Relaxed surfaces of Gd2Ge2O7 (P41212)

Miller indices refer to the conventional cell with roughly a = 6.9 Å, c = 12.5 Å. A slab's termination, or an adsorbate's site, needn't be the most stable one. Unless it was free, the lattice is the bulk crystal's, which may come from another functional.

A (101) slab (16 Gd, 16 Ge and 56 O atoms), relaxed in r2SCAN with the first 38 atoms held:
88
Lattice="6.8886 0 0 0 14.3141 0 0 0 27.7873" pbc="T T F"
O 0.985 3.4 11.717
Ge 4.511 2.185 11.766
Ge 5.821 9.429 11.813
Ge 2.766 12.996 11.834
Gd 6.044 13.077 11.839
O 4.796 3.927 11.954
O 3.026 6.354 12.168
O 1.306 13.862 12.216
O 5.776 1.12 12.432
O 3.254 1.654 12.842
O 0.19 8.806 12.839
Ge 4.123 5.208 12.982
Gd 0.845 5.256 13.047
Gd 2.412 8.544 13.066
O 4.556 9.438 13.069
Gd 1.033 1.603 13.184
O 3.862 12.924 13.237
O 5.583 5.995 13.508
O 6.368 11.902 13.728
O 2.924 4.558 14.059
O 2.139 10.464 14.28
Gd 4.477 0.543 14.603
O 0.418 3.536 14.55
O 1.112 7.022 14.718
Gd 5.856 7.916 14.722
Gd 4.289 11.204 14.74
Ge 0.678 11.251 14.805
O 6.699 0.492 14.946
O 3.634 7.654 14.948
O 2.332 1.025 15.355
O 4.75 2.598 15.572
O 6.471 10.106 15.619
O 1.352 12.533 15.834
Gd 2.599 3.383 15.948
Ge 6.21 3.464 15.954
Ge 2.377 7.031 15.974
Ge 1.067 14.275 16.022
O 4.429 13.06 16.07
O 5.896 0.928 7.779
O 1.977 14.201 7.891
Ge 0.456 0.361 8.598
O 0.665 7.106 8.597
Gd 4.022 0.126 8.753
O 1.233 10.329 8.811
Gd 4.682 3.961 8.947
Gd 6.151 11.037 8.943
O 3.975 10.931 8.953
O 6.734 3.947 9.076
O 4.769 6.143 9.397
O 6.493 13.284 9.446
O 2.533 4.3 9.506
O 1.164 1.541 9.772
Ge 6.312 6.946 9.781
Gd 2.441 6.695 9.892
Ge 2.603 10.362 9.852
O 4.332 2.021 10.034
Ge 1.15 3.306 9.983
O 5.702 8.575 10.27
O 2.704 8.804 10.706
O 3.963 13.614 10.729
O 0.435 6.306 11.089
O 5.983 11.012 11.117
O 2.255 11.412 11.285
O 5.699 5.048 16.502
O 2.539 5.448 16.67
O 3.88 10.154 16.699
O 0.519 2.846 17.058
O 6.149 7.655 17.081
O 2.258 7.884 17.518
O 0.888 0.125 17.753
Ge 4.594 13.153 17.804
Ge 6.047 6.098 17.935
Gd 5.885 9.765 17.895
O 4.607 0.605 18.015
Ge 2.867 9.514 18.007
O 3.049 3.176 18.342
O 5.977 12.16 18.281
O 1.325 10.317 18.391
O 3.29 12.512 18.712
Gd 2.707 5.423 18.844
O 0.531 5.528 18.835
Gd 1.237 12.499 18.841
Gd 0.579 2.021 19.034
O 4.678 6.131 18.976
Ge 3.9 1.785 19.189
O 4.11 9.354 19.19
O 5.422 2.259 19.896
O 2.452 1.218 20.009

A (001) slab (8 Gd, 8 Ge and 28 O atoms), relaxed in r2SCAN:
44
Lattice="6.8886 0 0 0 6.8886 0 0 0 28.1732" pbc="T T F"
O 3.787 3.519 7.533
Gd 5.875 3.699 8.119
O 1.088 2.979 8.624
Ge 2.529 3.989 8.599
O 2.109 5.627 8.856
O 5.685 5.314 9.394
O 5.555 2.3 9.79
O 3.118 3.715 10.395
O 2.912 1.192 10.786
Gd 0.777 2.256 10.891
Ge 4.178 2.354 10.853
Ge 6.192 5.675 11.01
Gd 2.53 5.933 11.032
O 0.401 0.13 11.092
O 0.481 4.467 11.644
O 4.724 5.848 11.936
O 5.028 2.419 12.386
O 0.954 2.119 13.239
O 2.268 6.406 13.428
O 3.209 3.941 13.899
Gd 0.991 4.313 13.986
Ge 1.079 0.631 14.111
Ge 4.524 2.816 14.056
Gd 4.435 6.022 14.18
O 6.653 6.394 14.27
O 5.712 3.93 14.739
O 4.4 1.328 14.929
O 1.585 1.029 15.781
O 1.28 4.487 16.231
O 3.925 5.869 16.523
O 3.845 3.317 17.077
Gd 5.973 4.403 17.134
Ge 2.748 4.661 17.157
Ge 0.734 1.093 17.313
Gd 4.221 1.191 17.276
O 6.357 2.256 17.382
O 6.562 6.621 17.771
O 2.11 1.148 18.378
O 2.24 5.022 18.773
O 5.553 4.709 19.311
O 4.532 0.468 19.543
Ge 5.973 6.347 19.567
Gd 2.431 6.637 20.048
O 0.342 6.816 20.635

A (210) slab (32 Gd, 32 Ge and 112 O atoms), relaxed in r2SCAN with the first 70 atoms held:
176
Lattice="12.5475 0 0 0 15.4034 0 0 0 27.9498" pbc="T T F"
Ge 11.029 0.456 11.783
O 9.411 15.13 11.83
Ge 7.892 11.672 11.978
O 1.571 1.138 12.054
Gd 7.965 4.075 12.112
O 10.317 4.745 12.076
O 9.987 7.634 12.137
Gd 7.719 7.94 12.141
O 0 6.766 12.161
Ge 4.656 12.193 12.152
Ge 7.793 0.282 12.305
O 10.976 2.091 12.372
O 5.698 3.894 12.359
O 4.703 0.99 12.497
O 11.972 14.59 12.51
Ge 1.519 2.798 12.564
Ge 10.93 6.291 12.717
Gd 1.446 10.544 12.729
O 3.713 10.85 12.732
O 6.274 11.718 12.708
O 7.845 1.943 12.815
O 4.043 13.74 12.793
Gd 1.691 14.409 12.757
Ge 1.618 6.812 12.891
O 3.137 3.354 13.039
Ge 4.755 2.624 13.086
O 11.641 10.113 13.242
O 8.835 12.398 13.248
O 2.23 8.434 13.306
O 7.839 6.099 13.424
Gd 11.102 12.645 13.429
O 4.708 6.542 13.572
Gd 4.583 8.948 13.736
O 0.576 3.378 13.907
O 7.18 15.045 13.851
O 6.85 8.945 14.043
O 0.907 12.681 14.098
Gd 10.856 3.375 14.214
O 10.982 5.781 14.378
O 1.566 6.224 14.525
Gd 4.828 15.081 14.521
O 8.504 3.888 14.644
O 5.367 2.209 14.707
O 2.561 15.328 14.702
O 9.411 8.969 14.911
Ge 11.029 9.698 14.864
Ge 7.892 5.51 15.059
O 1.571 10.38 15.135
O 0 0.605 15.242
O 9.987 1.472 15.218
Gd 7.719 1.779 15.221
Ge 4.656 6.032 15.233
Gd 7.965 13.317 15.193
O 10.317 13.987 15.157
Ge 7.793 9.524 15.386
O 5.698 13.136 15.44
O 10.976 11.333 15.452
O 11.972 8.429 15.59
O 4.703 10.232 15.578
Ge 1.519 12.04 15.645
Ge 10.93 0.13 15.798
Gd 1.446 4.382 15.809
O 3.713 4.689 15.812
O 6.274 5.557 15.789
Gd 1.691 8.248 15.838
O 4.043 7.578 15.874
O 7.845 11.185 15.896
Ge 1.618 0.651 15.972
O 3.137 12.596 16.12
Ge 4.755 11.866 16.166
O 7.136 12.134 7.836
O 3.161 3.499 7.889
O 0.187 1.324 7.956
Gd 10.779 0.536 8.091
O 9.821 2.676 8.211
O 8.211 0.709 8.287
Gd 4.865 12.189 8.36
O 8.705 6.006 8.471
O 2.658 12.25 8.525
O 6.349 3.003 8.582
O 5.421 14.276 8.637
Ge 8.097 2.374 8.754
Ge 4.54 3.032 8.897
O 1.486 6.884 8.864
O 10.031 13.858 8.903
Ge 10.355 6.491 8.969
O 5.596 7.095 8.966
Gd 8.054 10.591 8.968
O 10.321 10.936 9.046
Gd 7.605 14.073 8.972
O 5.741 10.078 9.103
O 0.017 13.062 9.063
O 11.401 5.182 9.162
O 10.745 8.091 9.185
Gd 2.013 4.813 9.284
Ge 7.329 6.776 9.321
Gd 1.514 1.226 9.598
O 3.9 1.563 9.608
Ge 10.957 12.512 9.569
O 3.349 8.834 9.715
Ge 1.656 12.918 9.734
O 7.897 8.328 9.787
Ge 5.083 8.664 9.801
O 4.136 4.402 10.013
Ge 1.856 8 10.097
O 11.517 0.928 10.161
O 2.197 14.589 10.206
O 8.575 2.995 10.34
Gd 10.9 3.266 10.256
O 7.911 12.335 10.397
O 4.706 12.6 10.5
Gd 4.624 15.027 10.553
O 7.146 5.893 10.844
O 0.795 9.152 10.846
O 1.028 3.44 10.89
O 6.857 15.159 10.947
Gd 10.899 9.59 10.984
O 2.513 6.553 11.34
O 11.091 11.958 11.256
O 1.579 12.336 11.397
Gd 4.878 5.795 11.484
O 5.423 8.233 11.5
O 8.557 10.067 11.618
O 2.283 2.256 16.331
O 11.697 4.09 16.45
Gd 11.152 6.527 16.466
O 8.786 5.77 16.609
O 7.853 15.39 16.553
O 4.817 0.365 16.694
Gd 4.625 2.733 16.966
O 0.584 12.567 17.003
O 7.069 3.171 17.104
O 0.873 6.429 17.106
O 7.302 8.883 17.06
Gd 10.898 12.7 17.396
O 10.98 15.126 17.45
O 2.301 9.328 17.61
O 1.637 15.391 17.553
Gd 4.626 9.056 17.693
O 8.471 13.137 17.744
O 5.244 11.394 17.789
Ge 8.13 4.323 17.853
O 10.41 7.92 17.937
Ge 11.357 3.659 18.149
O 9.622 3.488 18.235
O 1.623 3.994 18.162
Ge 7.93 14.808 18.216
O 10.174 10.76 18.342
Gd 7.787 11.097 18.352
Ge 4.683 15.214 18.381
Ge 1.055 5.547 18.629
Gd 8.287 7.51 18.666
O 12.015 2.245 18.846
O 4.471 4.232 18.765
O 5.128 7.14 18.787
O 4.047 1.387 18.903
O 6.291 14.664 18.886
Gd 1.78 1.732 18.982
O 11.869 5.227 18.984
Ge 4.082 5.831 18.981
Gd 1.331 13.653 18.978
O 3.757 13.868 19.047
O 7.759 5.439 19.086
Ge 10.814 9.29 19.053
Ge 1.823 9.949 19.196
O 11.695 13.45 19.313
O 8.932 0.073 19.425
O 0.075 9.32 19.368
O 2.432 6.317 19.478
Gd 11.138 0.134 19.589
O 3.547 9.647 19.739
O 1.937 11.614 19.663
Gd 4.505 11.787 19.859
O 6.46 10.999 19.993
O 0.862 0.189 20.114
O 9.435 8.823 20.061

A (201) slab (32 Gd, 32 Ge and 112 O atoms), relaxed in r2SCAN:
176
Lattice="6.8886 0 0 0 26.0234 0 0 0 28.5319" pbc="T T F"
O 0.623 9.276 7.624
O 3.852 16.915 8.06
O 4.333 20.189 8.142
O 2.912 22.889 8.138
O 6.179 2.805 8.294
O 0.428 24.461 8.317
Ge 1.614 12.891 8.482
O 0.758 20.155 8.485
O 4.744 8.362 8.627
O 4.575 0.041 8.661
O 2.724 14.294 8.658
Gd 2.608 25.132 8.697
O 6.792 5.991 8.818
Ge 6.254 9.259 8.812
Ge 4.239 18.578 8.794
O 2.05 1.393 8.874
Gd 2.38 8.948 8.925
Gd 4.731 6.137 9.042
Ge 3.974 21.791 9.016
O 5.523 10.88 9.079
Gd 0.824 22.13 9.109
O 2.521 6.624 9.157
O 6.825 13.391 9.234
Ge 2.815 15.988 9.236
Ge 0.632 2.363 9.293
O 2.226 11.479 9.324
Gd 4.349 2.104 9.398
O 1.184 16.542 9.398
O 5.456 22.606 9.418
Gd 6.039 15.705 9.509
O 5.686 18.003 9.646
Ge 1.231 5.593 9.817
O 1.534 3.84 9.858
O 3.095 18.471 10.088
Gd 0.888 18.919 10.122
Gd 5.814 24.94 10.136
O 0.408 8.8 10.182
Ge 5.993 12.087 10.228
O 4.438 4.311 10.314
O 2.873 21.409 10.327
O 6.58 1.413 10.524
O 3.927 15.821 10.612
O 1.106 24.269 10.575
O 3.654 24.72 10.714
O 2.98 9.113 11.2
O 0.431 20.991 11.212
O 4.622 12.5 11.268
O 0.228 11.583 11.441
O 1.054 6.056 11.519
O 4.711 6.644 11.465
O 6.365 15.062 11.52
O 4.028 1.746 11.631
Gd 2.455 11.455 11.637
Ge 2.332 24.542 11.801
Ge 4.539 4.873 11.946
Gd 4.468 18.065 11.915
O 2.094 13.689 12.186
O 6.688 18.061 12.185
Gd 0.84 8.191 12.325
Ge 4.091 8.169 12.255
O 4.743 20.24 12.37
Gd 2.555 21.035 12.503
Ge 6.19 21.189 12.547
O 6.003 25.409 12.547
O 5.565 9.023 12.582
Gd 4.253 14.469 12.607
Ge 0.669 14.557 12.718
O 2.374 18.687 12.653
O 5.473 22.79 12.738
Gd 6.156 1.602 12.78
O 5.836 4.069 12.834
Ge 2.838 1.549 12.885
O 2.39 23.237 12.939
O 2.152 25.931 12.885
O 1.388 2.513 12.968
O 3.321 4.707 13.153
Ge 1.052 17.767 13.33
Gd 1.093 4.741 13.419
Gd 5.881 11.171 13.379
O 2.957 7.761 13.498
O 1.343 16.006 13.485
O 4.334 16.521 13.53
O 1.129 10.269 13.574
O 3.638 10.997 13.597
O 6.448 13.573 13.674
O 0.45 20.881 13.826
Ge 5.847 24.184 13.754
O 0.448 6.904 14.249
O 3.892 1.837 14.284
O 3.894 13.884 14.707
Ge 2.402 10.58 14.778
O 3.004 21.192 14.858
O 0.194 23.767 14.937
O 6.401 0.979 15.035
O 0.891 18.244 15.002
O 4.788 18.759 15.049
O 4.573 24.496 14.959
Gd 4.538 4 15.113
Ge 4.496 16.998 15.202
Gd 2.437 23.594 15.152
O 6.766 4.034 15.38
O 4.832 6.228 15.565
Ge 6.282 7.192 15.648
O 5.595 8.833 15.647
O 5.834 11.527 15.592
O 2.391 4.671 15.698
Gd 2.711 7.139 15.752
O 2.028 11.974 15.795
Ge 4.114 20.209 15.814
O 5.818 16.077 15.879
Gd 0.808 20.296 15.925
O 2.556 9.355 15.986
Ge 2.746 13.575 15.985
Gd 5.999 13.729 16.028
O 2.121 25.742 15.95
Gd 4.285 0.55 16.207
O 1.298 14.524 16.162
Ge 0.647 0.572 16.277
O 3.244 16.705 16.348
O 5.538 21.076 16.347
Ge 1.094 3.868 16.586
Gd 1.024 16.699 16.616
Ge 5.775 10.222 16.731
O 0.582 6.995 16.902
Gd 5.899 23.31 16.895
O 4.498 2.685 17.014
O 2.921 19.703 17.012
O 1.266 2.096 17.067
O 3.671 23.182 17.091
O 3.874 13.773 17.32
O 1.177 22.264 17.266
O 6.425 25.652 17.333
O 0.208 10.045 17.818
O 0.482 18.943 17.921
O 3.135 7.328 18.009
O 4.548 10.496 17.955
O 0.994 4.43 18.218
O 6.316 13.356 18.205
Ge 2.549 22.678 18.304
Gd 2.368 9.824 18.394
Gd 4.331 15.846 18.41
O 6.539 16.292 18.443
O 3.852 25.964 18.351
Ge 4.675 3.148 18.716
O 4.978 4.901 18.676
O 2.242 16.762 18.888
Gd 2.595 19.059 19.022
Gd 0.904 6.637 19.134
O 2.01 12.158 19.114
O 4.628 18.223 19.134
Ge 4.076 6.378 19.24
O 5.669 23.286 19.208
Ge 6.258 18.777 19.297
O 3.38 21.373 19.298
O 5.965 2.117 19.376
Gd 4.267 12.634 19.422
Gd 1.287 2.603 19.489
Ge 0.528 12.974 19.516
O 2.079 23.885 19.454
Gd 5.824 25.817 19.607
O 3.347 2.75 19.715
O 5.494 7.348 19.66
Ge 0.793 16.186 19.738
Ge 2.81 25.506 19.721
Gd 6.051 9.633 19.834
O 1.299 0.378 19.906
O 1.128 8.7 19.871
O 6.167 20.471 19.874
O 4.201 14.609 20.047
Ge 5.057 21.874 20.051
O 2.733 5.936 20.239
O 3.87 10.302 20.213
O 6.355 11.875 20.394
O 0.887 14.575 20.39
O 0.406 17.849 20.472
O 4.068 25.488 20.909

A (110) slab (24 Gd, 24 Ge and 84 O atoms), relaxed in r2SCAN:
132
Lattice="9.742 0 0 0 12.5475 0 0 0 29.7275" pbc="T T F"
O 9.672 2.789 7.517
O 0.07 9.758 7.517
O 0 0 7.988
O 2.81 2.028 8.113
O 6.932 10.52 8.113
Gd 1.625 3.821 8.265
Gd 8.117 8.726 8.265
Ge 9.148 1.539 8.629
Ge 0.594 11.008 8.629
O 7.478 2.155 8.835
O 2.264 10.393 8.835
O 2.794 5.797 8.977
O 6.948 6.75 8.977
Gd 7.356 4.374 9.088
Gd 2.386 8.174 9.088
O 9.627 4.702 9.552
O 0.115 7.845 9.552
Ge 3.466 1.771 9.691
Ge 6.275 10.776 9.691
O 5.119 1.654 9.974
O 4.623 10.893 9.974
O 5.403 4.755 10.157
O 4.339 7.793 10.157
O 2.814 3.433 10.288
Ge 3.685 4.999 10.289
Ge 6.057 7.548 10.289
O 6.928 9.114 10.288
O 9.507 1.632 10.357
O 0.235 10.915 10.357
O 2.552 0.687 10.726
O 7.19 11.86 10.726
Gd 6.987 1.508 11.038
Gd 2.755 11.039 11.038
O 7.783 4.1 11.312
Ge 9.477 4.664 11.295
Ge 0.265 7.884 11.295
O 1.959 8.447 11.312
O 3.547 5.518 11.965
O 0 6.274 11.977
O 6.195 7.03 11.965
Gd 1.024 1.46 12.222
Gd 8.718 11.088 12.222
O 0.73 3.709 12.323
O 9.012 8.838 12.323
O 5.71 2.554 12.722
Gd 5.977 4.779 12.653
Gd 3.765 7.768 12.653
O 4.032 9.994 12.722
O 4.871 0 12.889
O 8.387 0.902 12.87
O 1.355 11.645 12.87
O 2.891 2.229 13.484
O 6.851 10.318 13.484
Ge 4.551 1.606 13.595
Ge 5.191 10.941 13.595
Gd 2.281 4.597 13.789
Gd 7.461 7.95 13.789
O 7.526 5.685 14.088
O 2.216 6.863 14.088
O 4.59 4.741 14.392
O 5.152 7.807 14.392
Ge 8.505 1.52 14.535
Ge 1.237 11.028 14.535
O 0.498 1.551 14.6
O 9.244 10.997 14.6
O 7.838 3.137 14.864
O 1.904 9.411 14.864
O 0.498 4.723 15.127
O 9.244 7.825 15.127
Ge 8.505 4.754 15.192
Ge 1.237 7.793 15.192
O 4.59 1.533 15.335
O 5.152 11.014 15.335
O 7.526 0.589 15.64
O 2.216 11.959 15.64
Gd 2.281 1.676 15.939
Gd 7.461 10.871 15.939
Ge 4.551 4.668 16.132
Ge 5.191 7.88 16.132
O 2.891 4.045 16.243
O 6.851 8.503 16.243
O 4.871 6.274 16.838
O 8.387 5.371 16.858
O 1.355 7.176 16.858
O 5.71 3.72 17.006
O 4.032 8.827 17.006
Gd 5.977 1.495 17.075
Gd 3.765 11.053 17.075
O 0.73 2.565 17.405
O 9.012 9.983 17.405
Gd 1.024 4.814 17.506
Gd 8.718 7.733 17.506
O 0 0 17.75
O 3.547 0.756 17.762
O 6.195 11.791 17.762
Ge 9.477 1.61 18.432
O 7.783 2.174 18.416
O 1.959 10.374 18.416
Ge 0.265 10.938 18.432
Gd 6.987 4.765 18.689
Gd 2.755 7.782 18.689
O 2.552 5.587 19.001
O 7.19 6.961 19.001
Ge 3.685 1.275 19.439
O 2.814 2.841 19.439
O 9.507 4.642 19.37
O 0.235 7.906 19.37
O 6.928 9.707 19.439
Ge 6.057 11.273 19.439
O 5.403 1.519 19.57
O 4.339 11.028 19.57
O 5.119 4.619 19.753
O 4.623 7.928 19.753
Ge 3.466 4.503 20.037
Ge 6.275 8.045 20.037
O 9.627 1.571 20.175
O 0.115 10.976 20.175
Gd 7.356 1.9 20.64
Gd 2.386 10.647 20.64
O 2.794 0.476 20.751
O 6.948 12.071 20.751
O 7.478 4.119 20.893
O 2.264 8.428 20.893
Ge 9.148 4.734 21.098
Ge 0.594 7.813 21.098
Gd 1.625 2.453 21.462
Gd 8.117 10.095 21.462
O 2.81 4.246 21.615
O 6.932 8.302 21.615
O 0 6.274 21.739
O 9.672 3.485 22.21
O 0.07 9.063 22.21

A (113) slab (32 Gd, 32 Ge and 112 O atoms), relaxed in r2SCAN with the first 75 atoms held:
176
Lattice="9.742 0 0 4.871 19.2608 0 0 0 29.4709" pbc="T T F"
Ge 4.596 6.575 11.932
Ge 10.017 16.231 11.91
Gd 3.763 11.255 11.952
O 6.225 17.233 11.987
O 9.508 1.422 12.284
O 11.951 9.56 12.261
O 8.926 12.254 12.564
O 4.369 15.502 12.598
Ge 6.105 15.567 12.611
O 9.742 17.799 12.697
Gd 7.174 1.044 12.774
Gd 10.85 5.675 12.932
O 8.388 6.5 12.935
Gd 7.439 10.508 12.917
O 2.959 2.827 13.149
O 9.976 14.947 13.082
O 5.105 9.967 13.216
Gd 12.31 14.406 13.381
O 13.259 18.414 13.363
Gd 5.979 19.239 13.366
Gd 7.174 4.609 13.524
O 4.871 7.115 13.601
Ge 10.976 9.347 13.687
O 9.24 9.412 13.7
O 4.055 12.66 13.733
O 9.508 4.231 14.014
O 7.08 15.354 14.036
O 11.095 7.681 14.31
Gd 8.634 13.659 14.345
O 5.687 0.432 14.446
Ge 5.146 8.683 14.387
Ge 9.467 18.339 14.366
O 5.373 3.669 14.489
O 6.816 12.227 14.541
Ge 3.637 3.672 14.555
O 2.662 5.114 14.56
O 7.797 2.39 14.718
O 11.654 10.609 14.735
O 7.797 18.828 14.752
O 6.816 8.992 14.929
O 12.404 16.105 14.911
Ge 13.379 17.546 14.915
O 0.816 1.526 15.025
O 5.373 17.549 14.982
Ge 9.467 2.88 15.105
Gd 8.634 7.559 15.125
Ge 5.146 12.535 15.084
O 11.095 13.538 15.161
O 7.08 5.864 15.434
O 9.508 16.987 15.457
O 4.055 8.558 15.737
O 9.24 11.806 15.771
Ge 10.976 11.872 15.784
O 4.871 14.103 15.87
Gd 7.174 16.61 15.947
Gd 5.979 1.98 16.105
O 3.517 2.804 16.108
Gd 2.568 6.812 16.09
O 5.105 11.252 16.255
O 12.701 18.392 16.322
O 9.976 6.271 16.389
O 8.388 14.719 16.536
Gd 10.85 15.543 16.539
Gd 7.439 10.711 16.554
Gd 2.303 0.913 16.697
O 9.742 3.42 16.774
O 4.369 5.716 16.873
Ge 6.105 5.651 16.86
O 8.926 8.965 16.907
O 4.637 0.536 17.187
O 11.951 11.659 17.21
O 6.225 3.985 17.483
Gd 3.763 9.964 17.519
Ge 4.596 14.643 17.539
Ge 10.017 4.988 17.56
O 2.493 3.958 7.804
O 1.871 0.907 8.018
O 12.653 12.833 8.036
Gd 3.627 2.292 8.133
O 5.448 8.298 8.127
O 5.952 12.32 8.799
O 5.942 2.378 8.936
O 2.636 7.385 8.894
Ge 4.134 12.095 8.899
Ge 4.371 7.239 8.951
Ge 0.603 0.856 9.117
O 4.66 5.523 9.072
O 4.385 0.175 9.328
O 13.291 16.019 9.362
O 9.454 2.255 9.546
Gd 2.23 5.046 9.565
Gd 6.152 9.584 9.717
O 3.917 10.498 9.666
Gd 11.949 14.415 9.66
O 5.337 18.583 9.794
Gd 6.466 4.463 9.914
Ge 5.805 0.947 9.966
O 7.794 6.177 10.034
O 9.855 13.609 10.024
O 3.236 3.02 10.233
Gd 11.314 9.016 10.222
Gd 7.698 18.053 10.309
O 10.033 10.729 10.381
Ge 6.04 13.06 10.497
O 4.237 13.152 10.463
O 9.004 16.409 10.529
O 7.165 0.083 10.612
O 4.824 7.854 10.678
Gd 13.489 17.27 10.998
O 10.148 7.361 11.058
O 10.419 4.221 11.171
O 7.557 8.779 11.226
Ge 10.031 12.327 11.162
Ge 9.384 2.84 11.283
Ge 8.402 7.209 11.292
O 6.207 11.482 11.256
O 6.73 14.414 11.297
O 11.693 15.946 11.478
O 2.553 0.605 11.603
O 5.233 1.686 11.583
O 7.69 3.264 11.567
O 2.984 6.016 11.623
Ge 3.495 2.074 11.679
O 11.711 12.678 11.748
O 5.708 5.237 11.824
O 11.7 8.605 17.542
O 5.674 15.992 17.536
O 5.449 19.08 17.611
O 7.733 1.434 17.688
Ge 13.481 19.161 17.713
O 12.701 15.14 17.805
O 7.83 17.866 17.807
O 1.951 5.313 17.984
O 6.747 6.868 18.075
O 6.192 9.736 18.183
O 7.522 12.451 18.206
Ge 8.33 14.065 18.213
O 10.541 17.007 18.222
Ge 9.477 18.39 18.231
Ge 10.084 8.913 18.286
O 10.076 13.848 18.402
Gd 3.781 3.892 18.487
O 2.309 1.974 18.686
O 4.801 13.338 18.762
O 8.926 4.767 18.877
Ge 6.017 8.157 18.945
O 4.209 8.05 18.977
O 10.091 10.506 19.059
O 13.092 18.325 19.208
Gd 7.72 2.991 19.261
Gd 11.314 12.294 19.254
O 5.356 2.529 19.357
O 9.924 7.61 19.389
O 7.657 15.131 19.377
Gd 6.359 17.039 19.418
O 3.927 10.692 19.799
Gd 6.13 11.671 19.755
Gd 2.204 6.689 19.929
Gd 12.087 16.374 19.934
O 9.549 18.901 19.906
O 3.569 5.158 20.142
Ge 1.677 1.348 20.226
O 4.659 15.73 20.261
O 9.737 1.985 20.416
Ge 4.92 1.302 20.525
Ge 4.373 14.036 20.487
O 5.947 8.853 20.642
Ge 4.127 9.093 20.559
O 12.384 13.878 20.572
O 6.112 18.927 20.601
O 6.56 1.272 21.237
O 3.259 1.644 21.174
Gd 8.424 0.015 21.253
O 5.443 12.968 21.314
O 2.927 8.347 21.442
O 12.412 17.456 21.664

A (111) slab (24 Gd, 24 Ge and 84 O atoms, net moment 2 μB), relaxed in r2SCAN with the first 58 atoms held:
132
Lattice="9.742 0 0 4.871 13.4598 0 0 0 29.3485" pbc="T T F"
Ge 6.105 3.639 11.899
O 4.369 3.703 11.879
O 3.517 9.72 11.879
O 6.783 5.247 12.228
O 10.558 11.358 12.231
O 5.687 12.596 12.225
O 3.517 0.774 12.578
O 4.369 6.791 12.577
Ge 6.105 6.855 12.557
Ge 10.017 3.385 12.829
Ge 9.467 10.127 12.798
O 9.742 1.631 12.875
O 7.797 10.741 12.909
Gd 5.979 0.046 12.964
O 6.225 2.464 13.234
O 1.945 3.912 13.162
O 9.976 6.53 13.265
Ge 3.637 9.687 13.657
O 5.373 9.721 13.714
Gd 2.568 6.194 13.784
O 7.08 7.339 13.915
Gd 3.763 2.741 14.01
Gd 7.174 12.844 13.989
O 8.926 3.911 14.079
O 12.404 8.413 14.332
O 9.508 9.449 14.398
O 12.701 11.096 14.498
O 9.508 12.742 14.599
O 7.533 0.318 14.665
O 4.055 4.821 14.918
Gd 8.634 5.991 14.987
Gd 7.174 9.347 15.008
O 2.209 1.392 15.082
Gd 7.439 2.538 15.213
O 5.373 12.471 15.283
Ge 13.379 12.505 15.34
O 5.105 2.202 15.732
O 6.816 4.819 15.835
O 11.095 6.267 15.763
Gd 10.85 8.686 16.033
O 4.871 7.101 16.122
O 7.797 11.451 16.088
Ge 5.146 5.347 16.168
Ge 9.467 12.065 16.199
Ge 1.234 1.877 16.44
O 9.24 1.94 16.42
O 8.388 7.958 16.419
O 1.912 3.485 16.769
O 5.687 9.595 16.772
O 10.558 10.833 16.766
O 9.24 5.029 17.118
Ge 10.976 5.092 17.098
O 13.259 12.471 17.118
Ge 4.596 8.364 17.339
Ge 5.146 1.622 17.37
O 12.668 8.978 17.449
O 9.742 13.328 17.416
Gd 5.979 11.743 17.505
O 5.591 13.304 7.62
O 5.427 3.082 7.978
Gd 1.033 1.97 8.389
O 8.652 2.552 8.36
O 6.958 5.619 8.508
O 12.531 12.88 8.664
O 10.991 4.148 8.753
O 5.185 8.236 8.817
Ge 14.273 12.757 8.839
Gd 6.801 1.518 8.875
Ge 5.651 4.521 8.882
O 10.162 11.376 9.029
Gd 7.152 7.85 9.191
Gd 8.895 4.559 9.347
O 12.144 9.06 9.357
O 4.311 5.368 9.589
Ge 8.628 11.388 9.642
O 7.531 10.105 9.747
O 4.619 11.319 9.821
O 2.688 2.07 10.027
O 9.762 0.698 10.053
O 7.828 12.81 10.183
O 6.745 3.48 10.258
O 8.942 6.67 10.316
Gd 12.048 11.145 10.342
Gd 3.851 7.678 10.362
O 5.389 0.839 10.624
Gd 2.507 4.308 10.585
Ge 3.662 0.885 10.822
O 9.868 3.911 11.203
O 11.677 6.535 11.257
O 6.279 8.026 11.252
Gd 5.877 10.441 11.492
Ge 10.024 7.118 11.602
O 9.842 8.892 11.58
Ge 9.417 0.324 11.743
O 12.677 13.152 11.689
O 6.823 2.224 17.623
O 1.492 0.752 17.776
O 5.012 4.783 17.818
Ge 8.521 7.854 18.182
Gd 7.403 4.416 18.301
O 10.249 7.86 18.353
Gd 12.059 11.059 18.641
Gd 8.684 1.037 18.748
O 11.606 5.288 18.729
O 7.529 6.646 18.931
O 7.836 9.356 18.882
O 4.515 1.895 19.009
O 4.996 8.106 19.011
O 4.624 10.92 19.189
O 7.52 12.021 19.197
O 9.107 3.397 19.404
Ge 8.64 10.791 19.444
O 11.684 13.193 19.385
Gd 3.929 4.178 19.797
Gd 2.291 0.798 20.01
O 10.206 10.64 19.951
Ge 10.465 4.25 20.06
Gd 11.685 7.276 20.084
O 0.274 0.384 20.207
Ge 5.615 0.683 20.227
Ge 4.562 9.524 20.215
O 1.99 3.095 20.321
O 6.342 4.605 20.384
O 12.58 9.335 20.403
O 3.851 6.242 20.581
Gd 5.946 6.883 20.62
O 6.809 1.857 20.826
O 4.27 0.042 21.014
O 10.312 5.687 20.985
O 5.643 8.948 21.412
O 4.497 3.198 21.733
Ge 6.219 3.324 21.693
